Relaxed surfaces of SnP (I4mm)

Miller indices refer to the conventional cell with roughly a = 3.8 Å, c = 6.0 Å. A slab's termination, or an adsorbate's site, needn't be the most stable one. Unless it was free, the lattice is the bulk crystal's, which may come from another functional.

A (101) slab (5 P and 5 Sn atoms), relaxed in r2SCAN with the first 4 atoms held:
10
Lattice="3.8348 0 0 -1.9174 3.5995 0 0 0 28.6515" pbc="T T F"
P 0 0.165 11.775
Sn 0 3.113 13.631
P 1.917 1.721 15.021
Sn 0 1.07 16.876
Sn 1.917 3.446 7.028
P 0 2.123 8.421
Sn 1.917 1.575 10.362
P 0 3.347 18.131
Sn 0 3.182 20.655
P 1.917 1.928 21.75

A (110) slab (6 P and 6 Sn atoms), relaxed in r2SCAN:
12
Lattice="4.0784 0 0 -0.4726 4.0509 0 0 0 27.8381" pbc="T T F"
P 1.495 2.299 7.163
Sn -0.45 4.03 7.255
Sn 1.793 2.034 9.794
P 3.74 0.301 9.878
Sn 4.07 0.008 12.577
P 1.462 2.329 12.586
P 3.737 0.304 15.252
Sn 1.794 2.033 15.261
Sn 4.068 0.009 18.044
P 1.464 2.327 17.96
Sn 1.826 2.005 20.583
P 3.771 0.274 20.676
